Relaxed point defects in Cd4Te3Se (Pmm2)

Each is one defect in a periodic cell, named by the atoms that it adds and removes. Nearby atoms may have rearranged, and its site needn't be the most stable one. Unless it was free, the lattice is the bulk crystal's, which may come from another functional.

Cu in place of one Cd atom (Cd47CuSe12Te36, charge -1), relaxed in r2SCAN+rVV10:
96
Lattice="0 9.0836 -12.7877 0 -9.0836 -12.7877 -13.615 9.0836 0" pbc="T T T"
Se -6.807 4.541 -23.944
Cd -2.25 2.295 -22.462
Cd -11.365 6.784 -22.459
Cd -6.793 2.371 -22.394
Cd -6.822 6.711 -22.395
Te -4.507 2.345 -20.752
Te -9.107 6.738 -20.752
Te -0.002 -2.347 -20.746
Te 0 2.345 -20.746
Cd -4.532 0.001 -19.213
Cd 0 -0.001 -19.212
Cd -9.083 9.083 -19.212
Cd 0 -4.534 -18.977
Cd -9.094 4.544 -18.978
Cd -4.52 4.54 -18.978
Cd 0 4.533 -18.977
Se -6.807 4.541 -17.563
Te -6.803 0 -17.546
Te -2.267 -0.001 -17.529
Se -11.355 4.521 -17.531
Se -2.26 4.561 -17.53
Te -11.348 9.083 -17.529
Te -6.812 9.083 -17.546
Cd -2.261 -2.384 -16
Cd -6.818 2.377 -16.004
Cd -2.261 2.383 -16
Cd -11.353 6.699 -16.001
Cd -6.797 6.706 -16.005
Cd -11.354 11.466 -15.999
Cd -11.427 2.365 -15.942
Cd -2.188 6.719 -15.943
Te -9.087 2.333 -14.351
Te -4.529 6.749 -14.352
Te 0.001 -2.374 -14.327
Te -4.542 -2.349 -14.345
Te -4.542 2.347 -14.344
Te 0 2.372 -14.326
Te -9.073 6.735 -14.345
Te -9.072 11.431 -14.344
Te 0.001 -6.948 -14.219
Te 0.001 6.944 -14.22
Cd -9.164 -0.002 -12.773
Cd -4.557 -0.001 -12.805
Cd 0 -0.001 -12.821
Cd -9.057 9.083 -12.805
Cd -4.449 9.084 -12.773
Cd -4.531 -4.557 -12.586
Cd 0.001 -4.646 -12.633
Cd -9.084 4.526 -12.586
Cd -4.531 4.558 -12.586
Cd 0 4.644 -12.632
Cd -9.084 13.641 -12.586
Te -11.522 -0.003 -11.275
Te -2.086 9.083 -11.281
Se -2.262 -4.56 -11.161
Te -6.839 -0.001 -11.151
Se -11.353 4.523 -11.16
Se -6.807 4.541 -11.157
Se -2.262 4.559 -11.16
Te -6.774 9.083 -11.151
Se -11.353 13.642 -11.161
Te -2.274 0 -11.147
Te -11.34 9.083 -11.147
Cd -11.364 2.295 -9.673
Cd -2.252 6.789 -9.675
Cd -2.266 -2.392 -9.624
Cd -6.821 2.372 -9.607
Cd -2.266 2.392 -9.623
Cd -11.349 6.691 -9.624
Cd -6.794 6.711 -9.608
Cd -11.349 11.475 -9.623
Te -4.539 -2.345 -7.958
Te 0 -2.346 -7.953
Te -9.106 2.343 -7.964
Te -4.539 2.346 -7.957
Te 0 2.343 -7.952
Te -9.076 6.737 -7.958
Te -4.509 6.74 -7.965
Te -9.076 11.427 -7.958
Cd -4.527 0.001 -6.412
Cd 0 -0.002 -6.406
Cd -9.088 9.083 -6.412
Cd -9.095 4.538 -6.19
Cd -4.52 4.547 -6.19
Se -6.807 4.541 -4.776
Te -2.269 -0.002 -4.741
Se -2.26 4.521 -4.742
Se -11.355 4.561 -4.742
Te -11.345 9.085 -4.741
Cd -6.797 2.377 -3.217
Cd -2.186 2.363 -3.155
Cd -11.428 6.72 -3.157
Cd -6.819 6.706 -3.217
Te -4.528 2.335 -1.564
Te -9.087 6.748 -1.565
Cu -13.607 9.081 -0.006

Cu in place of one Cd atom (Cd47CuSe12Te36, atomic moments summing to 0.7 μB), relaxed in r2SCAN+rVV10:
96
Lattice="0 9.0836 -12.7877 0 -9.0836 -12.7877 -13.615 9.0836 0" pbc="T T T"
Se -6.812 4.545 -23.938
Cd -2.241 2.338 -22.438
Cd -6.796 2.379 -22.387
Cd -6.827 6.711 -22.387
Cd -11.377 6.751 -22.433
Te -0.008 -2.342 -20.729
Te -4.508 2.345 -20.749
Te 0 2.352 -20.726
Te -9.113 6.742 -20.744
Cd -4.531 0.006 -19.204
Cd -0.003 0.004 -19.198
Cd -9.09 9.084 -19.204
Cd -0.006 -4.536 -18.969
Cd -9.102 4.545 -18.964
Cd -4.522 4.545 -18.968
Cd -0.001 4.548 -18.967
Se -6.811 4.543 -17.554
Te -6.81 0.004 -17.54
Te -2.271 0.004 -17.522
Se -11.366 4.518 -17.519
Se -2.259 4.57 -17.521
Te -11.35 9.086 -17.521
Te -6.81 9.086 -17.541
Cd -2.264 -2.381 -15.997
Cd -6.829 2.379 -15.997
Cd -2.265 2.39 -15.994
Cd -11.357 6.7 -15.995
Cd -6.795 6.71 -16
Cd -11.358 11.472 -15.996
Cd -11.44 2.36 -15.941
Cd -2.187 6.73 -15.948
Te -0.004 -2.373 -14.323
Te -4.548 -2.341 -14.341
Te -9.109 2.334 -14.34
Te -4.552 2.355 -14.34
Te -0.003 2.382 -14.323
Te -9.071 6.736 -14.34
Te -4.515 6.755 -14.343
Te -9.074 11.433 -14.341
Te -0.011 -6.934 -14.214
Te -13.609 16.016 -14.218
Cd -9.187 -0.003 -12.782
Cd -4.569 0.006 -12.801
Cd -0.002 0.004 -12.821
Cd -9.053 9.085 -12.802
Cd -4.432 9.095 -12.786
Cd -0.007 -4.633 -12.621
Cd -4.537 -4.541 -12.576
Cd -9.087 4.534 -12.577
Cd -4.534 4.558 -12.578
Cd 0.001 4.639 -12.621
Cd -9.085 13.634 -12.577
Se -2.266 -4.541 -11.155
Te -11.553 -0.009 -11.23
Se -11.361 4.519 -11.161
Se -6.811 4.545 -11.154
Se -2.26 4.575 -11.162
Te -2.052 9.099 -11.245
Se -11.356 13.635 -11.156
Te -6.872 0.003 -11.144
Te -2.282 0.011 -11.143
Te -11.338 9.081 -11.142
Te -6.748 9.088 -11.145
Cd -11.379 2.312 -9.658
Cd -2.24 6.787 -9.667
Cd -2.272 -2.375 -9.614
Cd -6.824 2.38 -9.603
Cd -2.27 2.407 -9.622
Cd -11.35 6.688 -9.62
Cd -6.797 6.711 -9.605
Cd -11.349 11.47 -9.614
Te -0.001 -2.342 -7.951
Te -9.112 2.334 -7.968
Te -4.543 2.352 -7.954
Te -0.004 2.352 -7.952
Te -9.076 6.743 -7.953
Te -4.507 6.76 -7.974
Te -4.546 -2.339 -7.95
Te -9.076 11.431 -7.948
Cd -4.533 0.007 -6.414
Cd -0.003 0.005 -6.414
Cd -9.089 9.086 -6.41
Cd -9.097 4.537 -6.194
Cd -4.523 4.559 -6.196
Se -6.81 4.547 -4.781
Te -2.271 0.004 -4.739
Se -2.266 4.526 -4.74
Se -11.354 4.565 -4.739
Te -11.352 9.089 -4.738
Cd -6.805 2.384 -3.222
Cd -2.203 2.367 -3.167
Cd -11.416 6.725 -3.17
Cd -6.818 6.708 -3.22
Te -4.532 2.348 -1.561
Te -9.092 6.745 -1.559
Cu -13.599 9.074 -0.013

Sb in place of one Te atom (Cd24SbSe6Te17, charge +1), relaxed in r2SCAN+rVV10:
48
Lattice="0 9.0836 -6.3939 0 9.0836 6.3939 13.615 0 0" pbc="T T T"
Sb 1.999 9.7 -5.342
Te 6.661 9.141 -4.77
Te 11.064 8.998 -4.602
Cd 2.268 11.62 -3.354
Cd 6.759 6.743 -3.306
Cd 11.205 6.588 -3.151
Cd 11.349 11.442 -3.184
Cd 6.783 11.484 -3.199
Cd 2.228 6.279 -2.941
Te 4.757 2.528 -1.638
Te 4.53 6.891 -1.585
Te 0.045 11.328 -1.622
Te 9.064 11.406 -1.564
Te 4.475 11.486 -1.61
Te 13.591 15.651 -1.624
Te 9.071 15.83 -1.603
Te 9.179 2.307 -1.501
Te 8.95 6.693 -1.537
Te 13.516 6.651 -1.543
Te 4.608 15.906 -1.492
Te 0.461 2.034 -1.005
Cd 0.098 9.038 -0.054
Cd 9.073 9.053 -0.053
Cd 4.52 9.221 0.015
Cd 8.915 18.106 -0.02
Cd 9.092 13.637 0.133
Cd 9.072 4.534 0.241
Cd 4.577 4.664 0.193
Cd 13.609 13.47 0.157
Cd 4.576 13.646 0.177
Cd 0.099 4.513 0.316
Cd 13.274 17.562 0.301
Se 11.364 4.469 1.602
Se 6.817 4.557 1.644
Te 11.402 8.961 1.566
Te 6.824 9.112 1.623
Se 2.259 13.575 1.595
Se 11.364 13.576 1.617
Se 6.853 13.662 1.576
Se 2.364 4.811 1.673
Te 2.274 9.188 1.689
Cd 11.083 11.335 2.918
Cd 11.316 6.61 3.149
Cd 6.987 11.503 3.105
Cd 6.791 6.732 3.152
Cd 2.352 6.892 3.293
Cd 2.381 11.5 3.29
Cd 4.461 9.262 6.262

Sb in place of one Te atom (Cd24SbSe6Te17, charge +3), relaxed in r2SCAN+rVV10:
48
Lattice="0 9.0836 -6.3939 0 9.0836 6.3939 13.615 0 0" pbc="T T T"
Te 6.775 9.195 -4.593
Te 11.408 8.932 -4.484
Te 1.881 9.185 -4.368
Cd 2.901 11.669 -3.467
Cd 11.135 11.915 -3.432
Cd 6.836 6.694 -3.261
Cd 6.903 11.611 -3.093
Cd 11.343 6.418 -3.048
Cd 2.289 6.606 -3.006
Sb 13.358 10.231 -2.785
Te 4.498 2.476 -1.574
Te 4.624 6.817 -1.558
Te 9.036 6.82 -1.572
Te 0.026 15.6 -1.639
Te 0.008 2.14 -1.483
Te 9.099 2.426 -1.539
Te 0.008 6.34 -1.469
Te 9.227 11.435 -1.522
Te 4.501 15.912 -1.527
Te 9.144 15.949 -1.458
Te 4.645 11.474 -1.405
Cd 13.516 8.831 -0.243
Cd 13.455 17.923 -0.111
Cd 8.882 0.145 -0.015
Cd 9.085 9.077 0.047
Cd 4.554 9.07 0.063
Cd 4.629 4.663 0.208
Cd 8.913 4.65 0.16
Cd 4.568 13.746 0.249
Cd 9.076 13.678 0.175
Cd 0.035 4.222 0.357
Cd 0.038 13.975 0.587
Se 11.281 4.832 1.432
Te 2.141 9.156 1.47
Se 2.329 4.686 1.608
Te 11.415 9.144 1.577
Se 11.331 13.51 1.626
Se 6.844 13.646 1.61
Se 6.798 4.646 1.743
Te 6.825 9.154 1.684
Se 2.337 13.623 1.711
Cd 2.302 6.897 3.122
Cd 11.322 6.851 3.17
Cd 2.216 11.381 3.178
Cd 11.388 11.399 3.238
Cd 6.815 11.519 3.2
Cd 6.853 6.83 3.268
Cd 4.932 9.215 6.146

Sb in place of one Te atom (Cd24SbSe6Te17, charge +2, atomic moments summing to 0.5 μB), relaxed in r2SCAN+rVV10:
48
Lattice="0 9.0836 -6.3939 0 9.0836 6.3939 13.615 0 0" pbc="T T T"
Te 2.4 8.909 -4.789
Te 6.896 9.16 -4.642
Te 11.729 9.217 -4.317
Cd 2.332 11.393 -3.431
Cd 6.829 6.711 -3.218
Cd 6.731 11.57 -3.161
Cd 2.375 6.587 -3.15
Cd 11.459 6.644 -3.057
Cd 11.091 12.067 -3.134
Sb 13.359 10.588 -2.401
Te 4.559 2.355 -1.559
Te 9.114 2.473 -1.604
Te 9.095 6.82 -1.591
Te 4.414 11.416 -1.562
Te 13.612 15.658 -1.623
Te 4.564 15.883 -1.551
Te 0.004 2.16 -1.475
Te 0.126 6.442 -1.495
Te 4.618 6.766 -1.519
Te 8.993 11.502 -1.464
Te 9.133 15.893 -1.523
Cd 0.013 8.892 -0.158
Cd 4.708 0.046 -0.013
Cd 4.529 9.097 0.016
Cd 9.078 9.097 0.005
Cd 0.084 17.958 -0.005
Cd 4.524 13.653 0.135
Cd 4.563 4.554 0.186
Cd 8.951 4.655 0.169
Cd 0.032 4.31 0.306
Cd 9.026 13.717 0.269
Cd 0.015 13.962 0.55
Se 11.286 4.8 1.487
Se 2.312 4.552 1.639
Te 2.207 9.078 1.589
Te 6.814 9.14 1.644
Te 11.406 9.188 1.551
Se 6.753 13.67 1.616
Se 6.782 4.608 1.675
Se 2.312 13.52 1.66
Se 11.315 13.641 1.678
Cd 11.335 6.893 3.132
Cd 2.328 6.741 3.157
Cd 6.836 6.786 3.194
Cd 2.25 11.358 3.242
Cd 6.804 11.512 3.157
Cd 11.432 11.455 3.202
Cd 8.783 9.215 6.155

Sb in place of one Te atom (Cd48SbSe12Te35, charge -1), relaxed in r2SCAN+rVV10:
96
Lattice="0 9.0836 -12.7877 0 -9.0836 -12.7877 -13.615 9.0836 0" pbc="T T T"
Cd -0.002 0 -25.571
Se -6.819 4.544 -23.942
Cd -6.815 2.377 -22.39
Cd -11.365 6.724 -22.406
Cd -6.811 6.71 -22.393
Cd -2.183 2.402 -22.341
Te -4.551 2.349 -20.755
Te -0.004 -2.351 -20.729
Sb -0.001 2.347 -20.74
Te -9.087 6.748 -20.74
Cd -0.005 0.075 -19.277
Cd -4.523 0.022 -19.204
Cd -9.098 9.102 -19.199
Cd -0.005 -4.535 -18.98
Cd -0.016 4.44 -19.018
Cd -4.538 4.527 -18.98
Cd -9.084 4.551 -18.98
Se -6.815 4.543 -17.553
Te -6.807 0.003 -17.543
Te -2.262 -0.016 -17.537
Se -11.35 4.542 -17.544
Se -2.289 4.56 -17.536
Te -11.363 9.068 -17.537
Te -6.812 9.086 -17.542
Cd -2.276 -2.368 -16
Cd -11.351 2.379 -15.995
Cd -6.808 2.377 -16.004
Cd -2.275 2.371 -16.03
Cd -11.345 6.715 -16.001
Cd -6.811 6.71 -16.009
Cd -2.278 6.708 -15.999
Cd -11.351 11.457 -16.032
Te -0.004 2.346 -14.356
Te -0.004 -6.735 -14.332
Te -0.003 -2.351 -14.339
Te -4.55 -2.342 -14.343
Te -9.074 2.349 -14.342
Te -4.537 2.345 -14.344
Te -9.072 6.741 -14.343
Te -4.551 6.74 -14.343
Te -0.005 6.749 -14.343
Te -9.087 11.431 -14.348
Cd -9.087 -0.003 -12.808
Cd -4.539 0.001 -12.806
Cd -0.002 0.003 -12.814
Cd -9.084 9.088 -12.809
Cd -4.537 9.082 -12.806
Cd -4.543 -4.533 -12.579
Cd -0.001 -4.537 -12.555
Cd -4.54 4.543 -12.583
Cd -0.003 4.543 -12.593
Cd -9.077 4.55 -12.58
Cd -9.082 13.628 -12.587
Se -2.292 -4.53 -11.167
Se -6.803 4.543 -11.152
Se -2.27 4.547 -11.157
Se -11.327 4.551 -11.166
Se -11.351 13.629 -11.158
Te -11.336 0.014 -11.142
Te -6.808 0.001 -11.144
Te -2.268 -0.001 -11.141
Te -11.352 9.082 -11.14
Te -6.817 9.085 -11.144
Te -2.286 9.098 -11.145
Cd -2.246 -2.383 -9.602
Cd -6.802 2.376 -9.601
Cd -2.264 2.379 -9.615
Cd -11.375 6.697 -9.602
Cd -6.813 6.711 -9.604
Cd -2.257 6.727 -9.618
Cd -11.355 11.462 -9.614
Cd -11.43 2.4 -9.548
Te -4.536 -2.347 -7.953
Te -9.065 2.346 -7.962
Te -4.536 6.749 -7.953
Te -0.003 -2.342 -7.92
Te -4.525 2.347 -7.947
Te -0.002 2.349 -7.949
Te -9.087 6.734 -7.95
Te -9.093 11.431 -7.948
Cd -4.539 -0.004 -6.416
Cd -0.002 0.005 -6.42
Cd -9.08 9.081 -6.416
Cd -9.093 4.526 -6.188
Cd -4.541 4.552 -6.192
Se -6.81 4.543 -4.766
Se -2.274 4.542 -4.756
Se -11.346 4.559 -4.753
Te -2.271 0.005 -4.743
Te -11.347 9.091 -4.743
Cd -6.814 2.378 -3.217
Cd -2.271 2.379 -3.208
Cd -11.348 6.705 -3.216
Cd -6.81 6.711 -3.222
Te -4.549 2.35 -1.554
Te -9.073 6.74 -1.561

Sb in place of one Te atom (Cd48SbSe12Te35, atomic moments summing to 0.6 μB), relaxed in r2SCAN+rVV10:
96
Lattice="0 9.0836 -12.7877 0 -9.0836 -12.7877 -13.615 9.0836 0" pbc="T T T"
Se -6.807 4.54 -23.937
Cd -6.786 2.377 -22.386
Cd -2.18 2.459 -22.417
Cd -11.364 6.685 -22.378
Cd -6.806 6.704 -22.387
Sb -0.007 2.331 -20.692
Te -4.483 2.355 -20.744
Te -13.611 6.731 -20.704
Te -9.078 6.733 -20.73
Cd -4.507 0.013 -19.197
Cd -13.549 9.133 -19.219
Cd -9.078 9.079 -19.192
Cd -0.001 -4.549 -18.973
Cd -0.058 4.45 -18.97
Cd -9.083 4.538 -18.967
Cd -4.545 4.543 -18.963
Te -6.796 0.008 -17.546
Te -2.24 -0.002 -17.534
Se -11.348 4.526 -17.54
Se -6.815 4.541 -17.538
Se -2.306 4.56 -17.503
Te -11.32 9.057 -17.489
Te -6.801 9.083 -17.531
Cd -2.262 -2.368 -16.007
Cd -11.353 2.358 -16.004
Cd -6.805 2.374 -15.996
Cd -2.278 2.367 -15.997
Cd -11.335 6.679 -15.98
Cd -6.807 6.708 -15.993
Cd -2.284 6.725 -15.981
Cd -11.345 11.464 -15.998
Te -4.544 -2.328 -14.356
Te -0.003 -6.744 -14.339
Te 0.001 -2.347 -14.34
Te -9.08 2.337 -14.344
Te -4.544 2.348 -14.325
Te -0.004 2.343 -14.336
Te -9.066 6.726 -14.32
Te -0.005 6.737 -14.338
Te -4.548 6.751 -14.316
Te -9.075 11.423 -14.329
Cd -9.069 -0.014 -12.826
Cd -4.537 0 -12.795
Cd -13.611 9.08 -12.803
Cd -9.082 9.079 -12.795
Cd -4.534 9.098 -12.791
Cd -0.019 9.078 -12.801
Cd -4.556 -4.528 -12.604
Cd -13.605 4.541 -12.58
Cd -9.075 4.525 -12.568
Cd -4.532 4.547 -12.564
Cd -0.004 4.541 -12.576
Cd -9.082 13.623 -12.571
Se -2.284 -4.491 -11.194
Te -11.342 -0.045 -11.162
Se -11.343 4.519 -11.153
Te -6.817 -0.002 -11.134
Te -2.266 0.012 -11.131
Se -6.806 4.534 -11.139
Se -2.265 4.562 -11.136
Te -11.349 9.059 -11.123
Te -6.806 9.085 -11.127
Te -2.269 9.115 -11.118
Se -11.35 13.609 -11.146
Cd -2.245 -2.362 -9.592
Cd -11.441 2.318 -9.632
Cd -6.833 2.37 -9.595
Cd -2.27 2.391 -9.603
Cd -11.367 6.674 -9.593
Cd -6.807 6.704 -9.594
Cd -2.247 6.736 -9.592
Cd -11.349 11.442 -9.603
Te -9.14 2.331 -7.954
Te 0 -2.376 -7.918
Te -4.534 -2.348 -7.946
Te -4.553 2.346 -7.943
Te -0.002 2.336 -7.94
Te -9.082 6.722 -7.944
Te -4.532 6.748 -7.943
Te -9.065 11.423 -7.945
Cd -4.53 -0.004 -6.411
Cd 0.001 -0.023 -6.433
Cd -9.077 9.071 -6.415
Cd -9.105 4.527 -6.177
Cd -4.541 4.551 -6.184
Se -6.818 4.533 -4.767
Se -2.273 4.542 -4.757
Te -11.348 9.074 -4.75
Te -2.261 0.002 -4.746
Se -11.366 4.543 -4.75
Cd -6.811 2.377 -3.21
Cd -2.265 2.376 -3.219
Cd -11.355 6.699 -3.214
Cd -6.81 6.708 -3.233
Te -4.536 2.346 -1.558
Te -9.073 6.724 -1.564

N in place of one Se atom (Cd24NSe5Te18, charge +1), loosely relaxed in r2SCAN+rVV10:
48
Lattice="0 9.0836 -6.3939 0 9.0836 6.3939 13.615 0 0" pbc="T T T"
Cd 9.167 9.103 -6.375
Te 6.79 9.096 -4.862
Te 2.324 8.96 -4.771
Te 11.37 9.149 -4.632
Cd 2.677 11.429 -3.568
Cd 6.825 6.751 -3.328
Cd 11.262 11.666 -3.326
Cd 2.232 6.561 -3.206
Cd 11.458 6.712 -3.159
Cd 6.87 11.349 -3.176
Te 0.223 12.133 -2.245
Te 9.082 6.773 -1.654
Te 4.424 15.676 -1.68
Te 9.108 2.323 -1.595
Te 4.557 6.743 -1.619
Te 4.58 11.365 -1.55
Te 9.14 11.462 -1.533
Te 8.973 15.862 -1.528
Te 0.083 2.53 -1.431
Te 0.074 6.54 -1.398
Cd 5.217 4.459 -0.238
Cd 9.137 9.075 -0.084
Cd 4.477 9.034 0.016
Cd 13.61 0.219 0.093
Cd 9.053 4.57 0.079
Cd 13.588 13.84 0.07
Cd 4.557 13.596 0.201
Cd 9.09 13.662 0.229
Cd 0.079 8.644 0.351
Cd 0.139 4.412 0.738
Te 6.841 9.045 1.548
Se 2.22 13.551 1.547
Se 11.222 4.747 1.551
Se 6.81 13.593 1.636
Se 11.406 13.678 1.601
Se 6.912 4.489 1.696
Te 11.349 9.244 1.655
Te 2.362 8.827 1.851
N 1.312 4.122 2.616
Cd 6.75 6.735 3.15
Cd 2.191 11.394 3.114
Cd 6.855 11.376 3.113
Cd 11.207 6.825 3.195
Cd 2 6.136 3.317
Cd 11.451 11.606 3.262
Te 4.525 11.296 4.735
Te 13.455 7.051 4.865
Cd 4.518 8.924 6.268

N in place of one Se atom (Cd24NSe5Te18, charge +3), loosely relaxed in r2SCAN+rVV10:
48
Lattice="0 9.0836 -6.3939 0 9.0836 6.3939 13.615 0 0" pbc="T T T"
Cd 9.171 9.124 -6.362
Cd 0.003 9.229 -6.121
Te 6.812 9.094 -4.843
Te 2.354 8.959 -4.706
Te 11.368 9.125 -4.554
Cd 2.63 11.531 -3.633
Cd 6.854 6.733 -3.373
Cd 11.147 11.75 -3.443
Cd 6.815 11.342 -3.165
Cd 2.355 6.592 -3.094
Cd 11.389 6.662 -3.076
Te 0.127 12.917 -2.278
Te 4.426 15.693 -1.65
Te 9.089 2.314 -1.585
Te 4.659 6.74 -1.586
Te 9.036 6.762 -1.626
Te 4.478 11.352 -1.586
Te 9.132 11.441 -1.573
Te 13.352 15.657 -1.645
Te 0.06 2.289 -1.463
Te 0.093 6.449 -1.466
Te 8.97 15.893 -1.527
Cd 5.206 4.452 -0.192
Cd 9.108 9.071 -0.098
Cd 4.559 18.011 -0.093
Cd 4.537 9.03 -0.01
Cd 8.924 4.55 0.069
Cd 4.673 13.566 0.136
Cd 9.06 13.651 0.14
Cd 0.023 8.506 0.343
Cd 0.128 4.348 0.554
Cd 0.139 13.935 0.743
Se 11.211 4.745 1.378
Te 6.843 9.069 1.552
Te 11.344 9.253 1.616
Se 6.854 13.573 1.623
Se 11.352 13.66 1.632
Se 2.454 13.524 1.715
Se 6.872 4.501 1.758
Te 2.346 8.845 1.751
N 1.321 4.224 2.477
Cd 11.006 6.82 2.994
Cd 2.215 6.285 3.075
Cd 6.857 11.38 3.117
Cd 6.738 6.776 3.156
Cd 2.262 11.307 3.208
Cd 11.401 11.569 3.282
Te 4.565 11.28 4.787

N in place of one Se atom (Cd24NSe5Te18, atomic moments summing to 0.7 μB), relaxed in r2SCAN+rVV10:
48
Lattice="0 9.0836 -6.3939 0 9.0836 6.3939 13.615 0 0" pbc="T T T"
Cd 9.131 9.073 -6.384
Te 6.799 9.047 -4.796
Te 2.277 9.147 -4.681
Te 11.393 9.075 -4.727
Cd 2.199 11.748 -3.419
Cd 2.193 6.689 -3.244
Cd 6.81 6.706 -3.218
Cd 11.384 6.697 -3.178
Cd 6.785 11.363 -3.176
Cd 11.356 11.47 -3.193
Te 4.503 2.253 -1.574
Te 4.502 6.768 -1.571
Te 0.038 11.414 -1.574
Te 4.44 11.42 -1.646
Te 0.033 15.831 -1.566
Te 4.441 15.766 -1.639
Te 9.068 15.826 -1.553
Te 9.08 2.332 -1.548
Te 0.022 2.407 -1.483
Te 0.017 6.672 -1.478
Te 9.082 6.739 -1.55
Te 9.071 11.415 -1.549
Cd 5.126 4.508 -0.12
Cd 0.056 9.077 -0.026
Cd 4.479 9.134 -0.012
Cd 9.134 9.08 0.008
Cd 4.48 18.053 -0.01
Cd 9.182 4.536 0.213
Cd 4.557 13.585 0.156
Cd 9.064 13.622 0.218
Cd 13.592 13.618 0.175
Cd 0.228 4.536 0.423
Se 11.408 4.545 1.649
Te 6.8 9.08 1.595
Se 2.274 13.611 1.6
Se 6.787 13.601 1.647
Se 11.343 13.628 1.64
Se 6.938 4.522 1.722
Te 2.273 8.986 1.709
Te 11.396 9.096 1.666
N 1.805 4.534 1.928
Cd 2.194 6.397 2.993
Cd 2.2 11.444 3.143
Cd 11.356 6.705 3.204
Cd 6.776 6.762 3.213
Cd 6.813 11.412 3.178
Cd 11.38 11.477 3.214
Cd 0.057 9.09 6.374

N in place of one Se atom (Cd24NSe5Te18, charge +2, atomic moments summing to 0.6 μB), loosely relaxed in r2SCAN+rVV10:
48
Lattice="0 9.0836 -6.3939 0 9.0836 6.3939 13.615 0 0" pbc="T T T"
Te 2.278 8.979 -4.767
Te 6.795 9.096 -4.848
Te 11.375 9.113 -4.625
Cd 2.624 11.458 -3.578
Cd 11.194 11.642 -3.404
Cd 6.842 6.74 -3.344
Cd 2.281 6.6 -3.171
Cd 6.846 11.349 -3.171
Cd 11.435 6.682 -3.126
Te 0.139 12.419 -2.29
Te 4.444 15.69 -1.659
Te 9.109 2.324 -1.594
Te 4.594 6.746 -1.613
Te 9.072 6.769 -1.645
Te 4.526 11.365 -1.57
Te 9.137 11.455 -1.543
Te 8.972 15.87 -1.509
Te 0.074 2.445 -1.437
Te 0.086 6.514 -1.419
Cd 5.218 4.461 -0.225
Cd 9.13 9.071 -0.088
Cd 4.519 18.014 -0.087
Cd 9.158 0.036 0.024
Cd 4.507 9.03 0.007
Cd 13.572 0.111 0.056
Cd 9.002 4.565 0.074
Cd 4.627 13.587 0.175
Cd 9.102 13.653 0.21
Cd 0.107 13.916 0.316
Cd 0.056 8.579 0.383
Cd 0.104 4.407 0.652
Se 11.206 4.738 1.505
Te 6.846 9.056 1.55
Se 2.339 13.549 1.626
Se 6.844 13.58 1.635
Se 11.425 13.67 1.596
Se 6.896 4.495 1.719
Te 11.339 9.237 1.657
Te 2.368 8.827 1.824
N 1.27 4.184 2.572
Cd 11.13 6.813 3.142
Cd 6.858 11.375 3.123
Cd 6.761 6.754 3.151
Cd 2.221 11.363 3.162
Cd 2.09 6.209 3.255
Cd 11.441 11.599 3.265
Te 13.436 6.911 4.813
Te 4.542 11.287 4.762

N in place of one Se atom (Cd48NSe11Te36, charge -1), relaxed in r2SCAN+rVV10:
96
Lattice="0 9.0836 -12.7877 0 -9.0836 -12.7877 -13.615 9.0836 0" pbc="T T T"
Se -6.771 4.54 -23.96
Cd -6.789 2.373 -22.403
Cd -2.226 2.419 -22.414
Cd -6.792 6.71 -22.405
Cd -11.346 6.754 -22.43
Te -0.001 -2.341 -20.752
Te -9.075 6.742 -20.752
Te -13.53 11.451 -20.816
Te -4.512 2.345 -20.743
Cd -9.099 9.127 -19.25
Cd -4.54 -0.003 -19.2
Cd -13.592 9.126 -19.248
Cd -13.606 4.542 -18.986
Cd -9.086 4.543 -18.984
Cd -4.537 4.544 -18.977
Cd -13.609 13.625 -19.032
Se -6.816 4.542 -17.551
Se -2.253 4.543 -17.562
Te -6.837 0.014 -17.548
Te -2.243 -0.012 -17.548
Se -11.346 4.542 -17.534
Te -11.344 9.079 -17.541
Te -6.837 9.073 -17.546
Cd -2.212 -2.386 -15.973
Cd -11.347 2.371 -15.968
Cd -6.861 2.389 -15.973
Cd -2.265 2.375 -16.012
Cd -11.347 6.712 -15.967
Cd -6.864 6.696 -15.973
Cd -2.264 6.71 -16.012
Cd -11.347 11.462 -16.01
Te -4.529 -2.349 -14.359
Te -4.547 2.35 -14.357
Te -4.548 6.734 -14.362
Te 0 2.332 -14.337
Te -13.59 2.426 -14.272
Te -9.102 2.428 -14.275
Te -13.59 6.658 -14.272
Te -9.103 6.655 -14.273
Te -9.076 11.417 -14.339
Te -13.614 15.835 -14.338
Cd -13.581 0.032 -12.807
Cd -9.113 0.034 -12.81
Cd -4.538 -0.001 -12.815
Cd -13.577 9.05 -12.805
Cd -9.114 9.051 -12.808
Cd -4.538 9.082 -12.816
Cd -4.458 -4.542 -12.569
Cd -4.622 4.544 -12.569
Cd -0.011 4.542 -12.584
Cd -9.066 13.625 -12.582
Cd -13.165 4.542 -12.35
Cd -9.529 4.542 -12.349
Se -2.135 -4.545 -11.223
Te -6.815 0.011 -11.152
Se -6.944 4.543 -11.221
Se -2.307 4.541 -11.175
Te -6.814 9.075 -11.151
Te -2.262 -0.011 -11.149
Te -11.347 0.104 -11.099
N -11.347 4.541 -11.137
Te -11.346 8.978 -11.095
Te -2.263 9.094 -11.15
Se -11.347 13.624 -11.149
Cd -11.347 2.758 -9.879
Cd -11.347 6.321 -9.874
Cd -2.225 -2.423 -9.629
Cd -6.852 2.42 -9.627
Cd -2.288 2.374 -9.618
Cd -6.85 6.665 -9.628
Cd -2.284 6.709 -9.619
Cd -11.346 11.411 -9.64
Te -4.512 -2.346 -7.961
Te -4.565 2.347 -7.957
Te -0.005 2.34 -7.965
Te -9.162 2.37 -8.029
Te -13.53 6.716 -8.028
Te -9.162 6.718 -8.03
Te -4.562 6.735 -7.961
Te -9.073 11.43 -7.965
Cd -13.593 9.042 -6.46
Cd -9.1 9.045 -6.463
Cd -4.541 -0.001 -6.412
Cd -9.08 4.544 -6.246
Cd -4.538 4.543 -6.188
Te -2.243 0.012 -4.762
Se -11.343 4.541 -4.781
Se -6.822 4.544 -4.775
Se -2.259 4.542 -4.76
Te -11.345 9.089 -4.752
Cd -6.81 2.377 -3.224
Cd -2.213 2.387 -3.186
Cd -11.346 6.704 -3.225
Cd -6.811 6.71 -3.223
Te -4.528 2.349 -1.57
Te -9.078 6.75 -1.551
